Relaxed point defects in Cu2HgSnTeS3 (Cm)

Each is one defect in a periodic cell, named by the atoms that it adds and removes. Nearby atoms may have rearranged, and its site needn't be the most stable one. Unless it was free, the lattice is the bulk crystal's, which may come from another functional.

Hg in place of one Te atom (Cu12Hg7S18Sn6Te5, charge -2), loosely relaxed in r2SCAN:
48
Lattice="-3.976 -8.1277 5.6609 3.976 -8.1277 -5.6609 8.2229 -4.0639 5.6567" pbc="T T T"
Sn 2.249 -8.143 -3.045
Hg 5.685 -8.135 -2.763
S 3.994 -12.168 -1.352
Hg 4.018 -8.087 -0.564
Cu 0.102 -9.926 -0.059
Cu 8.086 -9.943 -0.09
Cu 3.962 -13.969 0.049
Cu 4.157 -10.594 0.205
Cu 4.294 -5.575 0.213
S 2.183 -6.195 0.937
S 10.107 -10.258 0.954
S 6.024 -14.32 1.09
S 1.95 -14.196 1.126
S 2.078 -10.254 1.093
S 1.978 -1.993 1.11
S 6.148 -10.133 1.171
S 6.238 -6.152 1.188
Sn 1.751 -4.115 2.439
Sn 5.956 -16.247 2.648
Sn 1.908 -12.234 2.605
Hg 2.179 -8.151 2.625
Sn 6.034 -8.156 2.667
Hg 6.312 -12.314 2.754
S 8.361 -12.233 4.15
S 4.134 -16.218 4.249
Te 8.18 -16.242 4.303
S 0.058 -12.169 4.264
S 4.174 -8.142 4.289
Te 3.878 -4.053 4.275
Te 4.05 -12.179 4.356
Te 0.015 -8.086 4.356
Te 8.193 -8.13 4.36
Cu 8.299 -10.432 5.527
Cu 8.193 -18.48 5.574
Cu 4.25 -14.42 5.63
Cu 4.061 -6.249 5.586
Cu 8.223 -5.842 5.599
Cu 0.003 -10.336 5.658
Cu 4.185 -9.952 5.7
S 6.131 -6.006 6.615
S 6.288 -14.147 6.745
S 6.259 -10.269 6.717
S 2.106 -10.053 6.767
Hg 6.257 -16.394 8.159
Sn 6.135 -12.199 8.24
Hg 6.304 -8.016 8.163
Hg 2.135 -12.116 8.391
S 4.272 -12.169 9.844

Hg in place of one Te atom (Cu12Hg7S18Sn6Te5, charge -4), loosely relaxed in r2SCAN:
48
Lattice="-3.976 -8.1277 5.6609 3.976 -8.1277 -5.6609 8.2229 -4.0639 5.6567" pbc="T T T"
Sn 2.377 -8.107 -2.907
Hg 5.563 -8.184 -2.839
S 4.046 -12.209 -1.557
Hg 4.11 -8.137 -0.405
Cu 4.048 -13.951 -0.051
Cu 8.171 -9.936 -0.096
Cu 0.12 -9.973 -0.023
Cu 4.185 -5.51 0.147
Cu 4.162 -10.769 0.157
S 2.039 -14.107 1.021
S 10.123 -14.056 1.043
S 6.223 -10.418 1.014
S 10.159 -10.285 1.02
S 2.075 -6.018 1.036
S 6.249 -5.924 1.006
S 1.95 -2.191 0.951
S 2.11 -10.275 1.094
S 5.963 -14.248 1.215
Sn 5.5 -8.187 2.295
Sn 1.964 -4.047 2.5
Sn 1.961 -12.243 2.579
Hg 10.047 -8.249 2.565
Sn 5.929 -16.234 2.656
Hg 2.394 -8.119 2.727
Hg 6.477 -12.142 2.817
S 0.022 -12.175 4.121
Te 7.827 -8.156 4.131
S 4.146 -16.212 4.285
Te 8.149 -16.249 4.271
S 8.441 -12.214 4.291
Te 4.121 -12.079 4.318
Te 0.072 -8.121 4.327
Te 4.032 -4.083 4.307
S 4.149 -8.079 4.636
Cu 8.266 -10.302 5.527
Cu 8.138 -6.005 5.511
Cu 8.217 -18.461 5.636
Cu 4.263 -14.361 5.563
Cu 0.028 -10.414 5.601
Cu 4.103 -9.953 5.839
Cu 4.043 -6.193 5.834
S 6.283 -14.136 6.736
S 6.211 -10.297 6.744
S 2.002 -10.092 6.854
Hg 6.236 -8.032 8.102
Sn 6.161 -12.225 8.268
Hg 2.295 -12.249 8.386
S 4.341 -12.184 9.94

Hg in place of one Te atom (Cu12Hg7S18Sn6Te5, charge -3, atomic moments summing to 0.7 μB), loosely relaxed in r2SCAN:
48
Lattice="-3.976 -8.1277 5.6609 3.976 -8.1277 -5.6609 8.2229 -4.0639 5.6567" pbc="T T T"
Sn 2.318 -8.122 -2.877
Hg 5.553 -8.167 -2.766
S 4.034 -12.202 -1.539
Hg 4.133 -8.139 -0.331
Cu 8.168 -9.953 -0.08
Cu 4.041 -13.944 -0.035
Cu 0.103 -9.97 -0.03
Cu 4.164 -10.774 0.171
Cu 4.206 -5.504 0.171
S 2.037 -14.155 1.045
S 10.126 -14.065 1.039
S 10.162 -10.301 1.029
S 2.083 -5.98 1.037
S 1.979 -2.121 0.981
S 6.204 -10.353 1.065
S 2.096 -10.301 1.095
S 6.243 -5.959 1.059
S 6.007 -14.29 1.159
Sn 5.676 -8.165 2.395
Hg 10.089 -8.245 2.526
Sn 1.937 -4.004 2.508
Sn 1.931 -12.271 2.583
Hg 2.285 -8.123 2.619
Sn 5.946 -16.236 2.668
Hg 6.418 -12.235 2.79
S 0.024 -12.17 4.155
Te 7.931 -8.139 4.191
Te 8.146 -16.251 4.289
S 4.146 -16.232 4.279
S 8.387 -12.217 4.279
Te 4.082 -12.126 4.308
Te 0.068 -8.1 4.331
Te 4.014 -4.076 4.315
S 4.107 -8.115 4.469
Cu 8.28 -10.325 5.539
Cu 8.156 -5.955 5.547
Cu 8.222 -18.469 5.633
Cu 4.243 -14.378 5.563
Cu 0.06 -10.38 5.604
Cu 4.138 -9.967 5.75
Cu 4.075 -6.241 5.738
S 6.264 -14.139 6.732
S 6.222 -10.282 6.727
S 2.062 -10.057 6.81
Hg 6.21 -8.034 8.106
Sn 6.136 -12.216 8.253
Hg 2.263 -12.164 8.374
S 4.314 -12.175 9.918

Hg in place of one Cu atom (Cu11Hg7S18Sn6Te6, charge +1), loosely relaxed in r2SCAN:
48
Lattice="-3.976 -8.1277 5.6609 3.976 -8.1277 -5.6609 8.2229 -4.0639 5.6567" pbc="T T T"
Hg 6.111 -8.274 -2.944
S 4.087 -12.164 -1.401
Te 3.96 -8.099 -1.267
Cu 4.153 -13.957 -0.003
Cu 4.054 -10.348 -0.012
Cu 8.082 -9.932 0.008
Cu 4.087 -5.858 0.037
Cu 0.023 -1.885 0.041
Cu 0.028 -9.847 0.094
S 6.128 -14.317 1.089
S 10.168 -14.141 1.087
S 2.031 -10.25 1.12
S 6.067 -10.096 1.107
S 6.106 -6.23 1.079
S 2.033 -6.018 1.101
S 2.043 -2.149 1.1
S 2.228 -14.154 1.248
S 9.972 -10.234 1.254
Sn 5.959 -16.272 2.584
Hg 6.185 -12.208 2.63
Sn 5.993 -8.153 2.619
Sn 1.953 -4.093 2.63
Sn 10.05 -12.257 2.665
Sn 1.982 -12.157 2.684
Hg -1.924 -12.09 2.739
Hg 2.139 -8.12 2.653
Te 8.153 -16.023 4.23
S 4.185 -16.257 4.283
S 0.117 -12.195 4.286
S 8.206 -12.189 4.268
S 4.163 -8.121 4.253
Te 4.091 -12.164 4.41
Te 8.1 -8.157 4.382
Te 0 -8.107 4.4
Te 4.075 -4.052 4.383
Hg 8.219 -18.439 5.576
Cu 4.155 -14.42 5.625
Cu 0.098 -10.363 5.643
Cu 8.239 -10.372 5.631
Cu 4.169 -6.305 5.627
Cu 4.197 -9.912 5.657
S 6.188 -14.16 6.748
S 6.204 -10.269 6.744
S 2.146 -10.075 6.732
Hg 2.11 -12.22 8.191
Hg 6.396 -8.185 8.228
Sn 6.14 -12.221 8.253
S 4.22 -12.404 9.778

Hg in place of one Sn atom (Cu12Hg7S18Sn5Te6, charge -2), loosely relaxed in r2SCAN:
48
Lattice="-3.976 -8.1277 5.6609 3.976 -8.1277 -5.6609 8.2229 -4.0639 5.6567" pbc="T T T"
S 4.076 -12.158 -1.429
Te 3.976 -8.113 -1.297
Cu 0.013 -14.43 -0.012
Cu 4.093 -13.95 -0.003
Cu 4.06 -10.349 -0.023
Cu 0.013 -9.941 0.016
Cu 4.067 -5.868 0.032
Cu 0.029 -1.797 0.037
Cu 8.129 -9.972 0.066
S 6.116 -14.283 0.99
S 2.055 -14.185 1.127
S 10.167 -14.146 1.099
S 2.041 -10.252 1.136
S 10.158 -10.3 1.114
S 2.016 -6.004 1.127
S 2.043 -2.104 1.121
S 6.07 -10.112 1.153
S 6.061 -6.161 1.158
Hg 5.995 -16.298 2.614
Hg 6.183 -12.396 2.582
Sn 1.962 -12.232 2.627
Sn 5.999 -8.141 2.602
Sn 1.964 -4.047 2.643
Sn 10.049 -12.229 2.651
Hg 2.14 -8.154 2.674
Hg 2.307 -16.252 2.771
S 0.08 -12.222 4.226
S 8.205 -12.185 4.279
S 4.192 -8.127 4.265
S 4.155 -16.267 4.417
Te 8.122 -16.249 4.447
Te 4.082 -12.195 4.358
Te -0.028 -8.111 4.395
Te 8.117 -8.101 4.357
Te 4.089 -4.05 4.354
Cu 0.081 -10.398 5.613
Cu 8.212 -10.344 5.639
Cu 4.208 -9.943 5.645
Cu 4.173 -6.298 5.615
Cu 4.116 -14.405 5.683
S 2.136 -10.138 6.617
S 6.178 -14.124 6.771
S 6.193 -10.25 6.776
Hg 2.226 -12.003 8.24
Hg 6.274 -16.283 8.258
Sn 6.089 -12.194 8.301
Hg 6.188 -8.128 8.366
S 4.242 -12.197 9.927

Hg in place of one Sn atom (Cu12Hg7S18Sn5Te6, charge -1, atomic moments summing to 0.8 μB), loosely relaxed in r2SCAN:
48
Lattice="-3.976 -8.1277 5.6609 3.976 -8.1277 -5.6609 8.2229 -4.0639 5.6567" pbc="T T T"
S 4.064 -12.157 -1.428
Te 3.974 -8.116 -1.299
Cu 0.032 -14.432 -0.003
Cu 4.102 -13.946 -0.009
Cu 4.061 -10.348 -0.031
Cu 0.026 -9.931 0.029
Cu 4.072 -5.879 0.024
Cu 0.032 -1.791 0.027
Cu 8.121 -9.958 0.067
S 6.117 -14.277 0.989
S 2.065 -14.177 1.138
S 10.17 -14.143 1.102
S 10.163 -10.293 1.111
S 2.048 -10.247 1.142
S 2.021 -6.007 1.125
S 2.047 -2.106 1.119
S 6.067 -10.107 1.151
S 6.058 -6.165 1.162
Hg 6.019 -16.295 2.611
Hg 6.176 -12.379 2.58
Sn 1.95 -12.223 2.634
Sn 6.008 -8.141 2.613
Sn 1.949 -4.051 2.635
Sn 10.058 -12.226 2.655
Hg 2.124 -8.144 2.667
Hg 2.284 -16.26 2.755
S 0.071 -12.227 4.232
S 8.2 -12.191 4.276
S 4.181 -8.124 4.257
S 4.148 -16.268 4.402
Te 4.085 -12.217 4.374
Te -0.02 -8.115 4.407
Te 8.13 -8.106 4.37
Te 4.087 -4.043 4.365
Te 8.119 -16.247 4.456
Cu 0.095 -10.406 5.607
Cu 8.213 -10.354 5.638
Cu 4.204 -9.95 5.621
Cu 4.171 -6.298 5.613
Cu 4.112 -14.428 5.693
S 2.143 -10.136 6.619
S 6.183 -14.126 6.774
S 6.189 -10.247 6.773
Hg 2.221 -12.017 8.233
Hg 6.271 -16.283 8.262
Sn 6.088 -12.19 8.301
Hg 6.178 -8.13 8.359
S 4.235 -12.185 9.927

Sn in place of one S atom (Cu12Hg6S17Sn7Te6, charge -2), loosely relaxed in r2SCAN:
48
Lattice="-3.976 -8.1277 5.6609 3.976 -8.1277 -5.6609 8.2229 -4.0639 5.6567" pbc="T T T"
Sn 2.526 -8.27 -2.923
S 3.97 -12.173 -1.564
Cu 4.048 -13.946 -0.056
Te 4.162 -8.161 -0.134
Cu 0.045 -10.023 -0.005
Cu 4.11 -10.726 0.117
Cu 4.161 -5.603 0.13
Cu 8.047 -10.307 0.523
S 1.923 -2.076 0.844
S 6.063 -14.299 1.029
S 1.969 -14.184 0.956
S 1.996 -10.529 1.117
S 1.998 -5.748 1.054
S 10.188 -10.326 1.173
S 6.024 -10.567 1.428
S 6.094 -5.798 1.38
Sn 5.732 -8.168 2.342
Hg 2.235 -8.138 2.298
Hg 2.177 -16.309 2.521
Sn 1.872 -3.855 2.536
Sn 5.736 -16.255 2.579
Sn 1.972 -12.394 2.626
Hg 10.225 -8.253 2.704
Hg 6.775 -12.598 2.826
Te 7.901 -8.149 4.133
Te 8.031 -16.235 4.215
S 0.115 -12.163 4.218
S 4.127 -8.092 4.233
Te 0.146 -8.033 4.186
Te 4.209 -12.335 4.252
Te 4.034 -3.883 4.282
S 8.664 -12.238 4.357
Sn 3.683 -16.298 4.734
Cu 0.066 -10.253 5.523
Cu 8.283 -10.301 5.528
Cu 4.212 -9.979 5.505
Cu 8.082 -5.942 5.457
Cu 8.132 -18.413 5.584
Cu 4.088 -6.247 5.563
Cu 4.121 -14.093 6.061
S 6.211 -10.275 6.644
S 2.139 -9.997 6.597
S 6.105 -5.969 6.607
S 6.262 -14.13 6.841
Hg 6.124 -8.046 8.084
Sn 6.156 -12.128 8.262
Hg 2.334 -11.771 8.374
S 4.322 -12.139 9.914

Sn in place of one S atom (Cu12Hg6S17Sn7Te6, charge -3, atomic moments summing to 0.6 μB), loosely relaxed in r2SCAN:
48
Lattice="-3.976 -8.1277 5.6609 3.976 -8.1277 -5.6609 8.2229 -4.0639 5.6567" pbc="T T T"
Sn 2.51 -8.253 -2.93
S 3.988 -12.175 -1.556
Te 4.143 -8.164 -0.156
Cu 4.049 -13.953 -0.049
Cu 0.011 -10.029 -0.017
Cu 4.109 -10.73 0.135
Cu 4.15 -5.605 0.137
Cu 8.029 -10.284 0.387
S 1.931 -2.084 0.841
S 6.063 -14.302 1.044
S 1.974 -14.183 0.966
S 1.97 -10.541 1.106
S 10.162 -10.344 1.149
S 1.983 -5.743 1.058
S 6.04 -10.571 1.406
S 6.093 -5.777 1.378
Sn 5.762 -8.172 2.286
Hg 2.271 -8.148 2.277
Sn 1.9 -3.851 2.546
Hg 2.161 -16.319 2.598
Sn 5.725 -16.245 2.59
Sn 2.002 -12.396 2.635
Hg 6.7 -12.579 2.862
Te 7.918 -8.154 4.109
Te 8.014 -16.246 4.216
S 0.117 -12.175 4.203
S 4.154 -8.099 4.189
Te 0.185 -8.04 4.19
Te 4.197 -12.191 4.292
S 8.641 -12.238 4.348
Te 4.02 -4.03 4.31
Sn 3.792 -16.248 4.733
Cu 0.074 -10.266 5.522
Cu 8.276 -10.299 5.524
Cu 8.087 -5.955 5.455
Cu 8.134 -18.42 5.594
Cu 4.203 -9.895 5.563
Cu 4.09 -6.33 5.592
Cu 4.112 -14.06 6.002
S 2.131 -9.989 6.622
S 6.115 -5.989 6.618
S 6.21 -10.265 6.658
S 6.24 -14.119 6.836
Hg 6.14 -8.045 8.121
Hg 6.261 -16.394 8.329
Sn 6.163 -12.136 8.264
Hg 2.289 -11.772 8.411
S 4.33 -12.144 9.915

Sn in place of one Te atom (Cu12Hg6S18Sn7Te5, charge -2), loosely relaxed in r2SCAN:
48
Lattice="-3.976 -8.1277 5.6609 3.976 -8.1277 -5.6609 8.2229 -4.0639 5.6567" pbc="T T T"
S 4.113 -11.97 -1.336
Sn 3.88 -8.311 -0.866
Cu 4.061 -13.849 -0.077
Cu 8.114 -10.043 -0.11
Cu 0.05 -10.02 0.002
Cu 4.447 -5.703 0.038
Cu 0.04 -1.714 0.082
Cu 4.095 -10.494 0.349
S 2.395 -6.578 0.427
S 6.054 -14.354 1.028
S 10.109 -14.137 1.042
S 2.014 -14.007 1.017
S 10.1 -10.329 1.078
S 1.979 -10.278 1.237
S 6.199 -10.156 1.202
S 6.28 -6.232 1.187
S 2.028 -1.752 1.246
Sn 1.648 -4.086 2.226
Hg 2.149 -7.93 2.547
Sn 5.96 -16.26 2.615
Hg 6.158 -12.355 2.64
Sn 10.209 -12.283 2.692
Sn 1.898 -12.208 2.678
Sn 6.089 -8.188 2.714
Hg -1.846 -3.98 2.705
Hg 1.759 -15.843 2.911
S 8.175 -12.35 4.159
S 4.172 -8.146 4.247
Te 3.796 -4.084 4.2
S 4.176 -16.272 4.264
Te 8.119 -16.298 4.314
S 0.08 -12.086 4.346
Te 0.054 -8.007 4.311
Te 4.041 -12.206 4.4
Te 8.221 -8.118 4.508
Cu 8.246 -10.506 5.461
Cu 4.122 -6.261 5.541
Cu 8.159 -18.53 5.648
Cu 4.278 -14.476 5.639
Cu 0.009 -10.22 5.728
Cu 4.221 -9.927 5.676
S 6.269 -10.249 6.75
S 6.259 -14.187 6.814
S 2.139 -10.057 6.751
Hg 6.264 -16.418 8.281
Sn 6.136 -12.193 8.264
Hg 2.125 -12.143 8.411
S 4.272 -12.188 9.871

Sn in place of one Te atom (Cu12Hg6S18Sn7Te5, charge -1, atomic moments summing to 0.7 μB), loosely relaxed in r2SCAN:
48
Lattice="-3.976 -8.1277 5.6609 3.976 -8.1277 -5.6609 8.2229 -4.0639 5.6567" pbc="T T T"
Hg 5.871 -7.929 -2.784
S 4.064 -12.009 -1.34
Sn 3.892 -8.221 -0.919
Cu 8.114 -9.995 -0.064
Cu 3.993 -13.85 -0.02
Cu 0.026 -9.985 -0.026
Cu 4.443 -5.692 0.046
Cu 0.044 -1.739 0.049
Cu 4.089 -10.466 0.274
S 2.403 -6.578 0.506
S 10.121 -14.125 1.035
S 6.035 -14.341 1.051
S 1.989 -14.087 1.114
S 10.12 -10.315 1.074
S 1.979 -10.28 1.182
S 6.162 -10.099 1.175
S 6.287 -6.202 1.187
S 2.032 -1.871 1.209
Sn 1.679 -4.175 2.289
Sn 5.99 -16.264 2.614
Hg 6.15 -12.312 2.626
Hg 2.159 -8.013 2.595
Sn 10.184 -12.263 2.678
Sn 1.929 -12.196 2.679
Sn 6.076 -8.152 2.718
S 8.167 -12.308 4.149
Te 3.813 -4.059 4.241
S 4.194 -16.264 4.267
Te 8.122 -16.286 4.328
S 0.086 -12.115 4.302
S 4.174 -8.123 4.273
Te 0.04 -8.006 4.336
Te 4.044 -12.187 4.397
Te 8.213 -8.12 4.484
Cu 8.266 -10.489 5.486
Cu 8.183 -18.518 5.641
Cu 4.277 -14.461 5.63
Cu 4.1 -6.249 5.583
Cu 0.034 -10.257 5.693
Cu 4.225 -9.919 5.678
S 6.273 -10.243 6.748
S 2.145 -10.06 6.748
S 6.256 -14.169 6.803
Hg 6.237 -16.388 8.251
Sn 6.124 -12.184 8.266
Hg 6.327 -8.047 8.302
Hg 2.119 -12.124 8.42
S 4.266 -12.184 9.88

Sn in place of one Cu atom (Cu11Hg6S18Sn7Te6, charge +3), loosely relaxed in r2SCAN:
48
Lattice="-3.976 -8.1277 5.6609 3.976 -8.1277 -5.6609 8.2229 -4.0639 5.6567" pbc="T T T"
Hg 6.108 -8.502 -2.835
S 4.087 -12.171 -1.371
Te 3.959 -8.077 -1.234
Cu 4.112 -13.987 0.016
Cu 4.067 -10.342 -0.013
Cu 8.139 -9.927 -0.011
Cu 4.084 -5.855 0.049
Cu 0.005 -1.88 0.037
Cu 0.051 -9.833 0.12
S 6.11 -14.313 1.101
S 2.054 -10.221 1.121
S 6.111 -10.068 1.078
S 6.12 -6.218 1.066
S 2.025 -6.026 1.092
S 2.045 -2.194 1.089
S 2.139 -14.168 1.249
S 10.06 -10.237 1.234
Hg -1.729 -4.156 2.548
Sn 5.923 -16.284 2.554
Hg 6.184 -12.149 2.599
Sn 6.006 -8.14 2.619
Sn 1.956 -4.127 2.65
Sn 10.093 -12.344 2.694
Sn 1.954 -12.081 2.705
Hg 2.13 -8.083 2.664
Hg -1.915 -11.905 2.816
Te 8.165 -16.035 4.219
S 8.21 -12.224 4.235
S 4.163 -8.121 4.232
S 4.193 -16.242 4.285
S 0.114 -12.193 4.303
Te 4.092 -12.196 4.372
Te 8.099 -8.167 4.381
Te -0.012 -8.106 4.39
Te 4.058 -4.066 4.405
Sn 8.228 -18.432 5.624
Cu 4.161 -14.42 5.631
Cu 8.229 -10.423 5.625
Cu 0.106 -10.348 5.634
Cu 4.186 -9.934 5.583
Cu 4.146 -6.328 5.625
S 6.186 -14.111 6.735
S 6.175 -10.25 6.701
S 2.161 -10.076 6.702
S 6.173 -6.066 6.749
Hg 1.951 -12.212 8.103
Sn 6.19 -12.162 8.241
S 4.213 -12.318 9.862

Sn in place of one Cu atom (Cu11Hg6S18Sn7Te6, charge +1), loosely relaxed in r2SCAN:
48
Lattice="-3.976 -8.1277 5.6609 3.976 -8.1277 -5.6609 8.2229 -4.0639 5.6567" pbc="T T T"
S 4.119 -12.113 -1.398
Te 3.951 -8.044 -1.336
Cu 3.988 -10.27 -0.059
Cu 7.927 -9.912 -0.08
Cu 4.368 -13.861 0.024
Cu 0.052 -10.061 0.022
Cu 4.04 -5.821 -0.011
Cu 0.031 -1.873 -0.015
Sn 0.031 -14.971 0.293
S 6.067 -6.265 1.007
S 10.211 -14.176 1.135
S 2.03 -10.16 1.141
S 5.976 -10.097 1.109
S 2.013 -5.966 1.082
S 2.055 -2.063 1.071
S 6.279 -14.332 1.158
S 2.474 -13.941 1.301
S 9.75 -10.229 1.259
Hg 6.148 -12.184 2.645
Sn 5.996 -8.144 2.606
Sn 1.947 -4.017 2.593
Sn 6.026 -16.287 2.657
Hg 2.182 -16.23 2.658
Sn 9.966 -12.26 2.685
Sn 2.062 -12.027 2.74
Hg 2.119 -8.035 2.666
Hg -1.885 -4.125 2.696
Hg -1.934 -12.088 2.752
S 4.168 -8.099 4.238
S 4.181 -16.222 4.273
S 8.179 -12.305 4.319
S 0.132 -12.135 4.263
Te 4.069 -4.055 4.34
Te 8.088 -8.214 4.402
Te -0.048 -8.013 4.397
Te 8.162 -16.439 4.455
Te 4.125 -12.134 4.493
Cu 4.171 -14.421 5.643
Cu 8.215 -10.455 5.637
Cu 0.105 -10.285 5.592
Cu 4.275 -6.302 5.618
Cu 4.212 -9.864 5.663
S 6.223 -14.204 6.713
S 2.149 -10.01 6.705
S 6.208 -10.224 6.773
Hg 1.962 -12.197 8.014
Sn 6.155 -12.236 8.18
S 4.126 -12.542 9.499

Sn in place of one Hg atom (Cu12Hg5S18Sn7Te6, charge +2), loosely relaxed in r2SCAN:
48
Lattice="-3.976 -8.1277 5.6609 3.976 -8.1277 -5.6609 8.2229 -4.0639 5.6567" pbc="T T T"
S 4.048 -12.2 -1.365
Te 3.958 -8.098 -1.312
Cu 4.079 -14.037 0.006
Cu 4.068 -10.351 -0.013
Cu 0.03 -9.902 0.022
Cu 8.114 -9.887 -0.012
Cu 4.093 -5.844 0.033
Cu 0.043 -1.792 0.026
S 6.112 -14.316 1.104
S 10.184 -14.163 1.095
S 2.034 -10.274 1.094
S 10.152 -10.228 1.065
S 6.091 -10.051 1.123
S 6.1 -6.189 1.112
S 2.033 -6.005 1.089
S 2.03 -14.232 1.155
S 2.04 -2.07 1.172
Sn 2.178 -16.269 2.634
Sn 6.096 -16.29 2.563
Hg 6.219 -12.188 2.635
Sn 10.015 -12.196 2.55
Sn 1.953 -12.143 2.703
Hg 2.168 -8.138 2.657
Sn 6.024 -8.113 2.658
Sn 1.946 -4.159 2.714
S 4.132 -16.229 4.203
S 0.074 -12.184 4.272
S 8.265 -12.18 4.266
Te -0.005 -8.126 4.333
S 4.173 -8.122 4.268
Te 8.125 -16.23 4.408
Te 4.093 -12.167 4.382
Te 8.157 -8.104 4.405
Te 4.081 -4.034 4.394
Cu 8.23 -18.49 5.631
Cu 4.145 -14.415 5.636
Cu 8.218 -10.359 5.635
Cu 0.079 -10.343 5.64
Cu 4.168 -6.293 5.632
Cu 4.204 -9.924 5.676
S 6.187 -14.148 6.73
S 2.134 -10.107 6.738
S 6.203 -10.259 6.762
Hg 6.262 -16.241 8.284
Hg 2.231 -12.213 8.307
Sn 6.093 -12.213 8.271
Hg 6.27 -8.173 8.301
S 4.262 -12.192 9.912
